Relaxed structures: BeLa3PS4

Biaxial strain was applied to BeLa3PS4 in the (001) plane. Positive strain is tensile. Indices refer to the conventional cell of the ordered crystal (P-43m). The atoms and the rest of the lattice relaxed, so that the only stress is the imposed one.

BeLa3PS4 (P-43m), -2% biaxial strain in the (001) plane, relaxed in PBEsol (VASP):
{"group": "P-42m", "cell": {"a": 5.953, "c": 6.216}, "sites": [["Be", "1b", 0.5, 0.5, 0.5], ["La", "1c", 0, 0, 0.5], ["La", "2e", 0, 0.5, 0], ["P", "1a", 0, 0, 0], ["S", "4n", 0.3023, 0.3023, 0.3013]]}

BeLa3PS4 (P-43m), -1% biaxial strain in the (001) plane, relaxed in PBEsol (VASP):
{"group": "P-42m", "cell": {"a": 6.013, "c": 6.144}, "sites": [["Be", "1b", 0.5, 0.5, 0.5], ["La", "1c", 0, 0, 0.5], ["La", "2e", 0, 0.5, 0], ["P", "1a", 0, 0, 0], ["S", "4n", 0.3021, 0.3021, 0.3016]]}

BeLa3PS4 (P-43m), +1% biaxial strain in the (001) plane, relaxed in PBEsol (VASP):
{"group": "P-42m", "cell": {"a": 6.135, "c": 6.007}, "sites": [["Be", "1b", 0.5, 0.5, 0.5], ["La", "1c", 0, 0, 0.5], ["La", "2e", 0, 0.5, 0], ["P", "1a", 0, 0, 0], ["S", "4n", 0.3017, 0.3017, 0.3021]]}

BeLa3PS4 (P-43m), +2% biaxial strain in the (001) plane, relaxed in PBEsol (VASP):
{"group": "P-42m", "cell": {"a": 6.196, "c": 5.943}, "sites": [["Be", "1b", 0.5, 0.5, 0.5], ["La", "1c", 0, 0, 0.5], ["La", "2e", 0, 0.5, 0], ["P", "1a", 0, 0, 0], ["S", "4n", 0.3016, 0.3016, 0.3023]]}

BeLa3PS4 (P-43m), +2% biaxial strain in the (001) plane, other dimensions held, relaxed in PBEsol (VASP):
{"group": "P-42m", "cell": {"a": 6.196, "c": 6.074}, "sites": [["Be", "1b", 0.5, 0.5, 0.5], ["La", "1c", 0, 0, 0.5], ["La", "2e", 0, 0.5, 0], ["P", "1a", 0, 0, 0], ["S", "4n", 0.3017, 0.3017, 0.302]]}
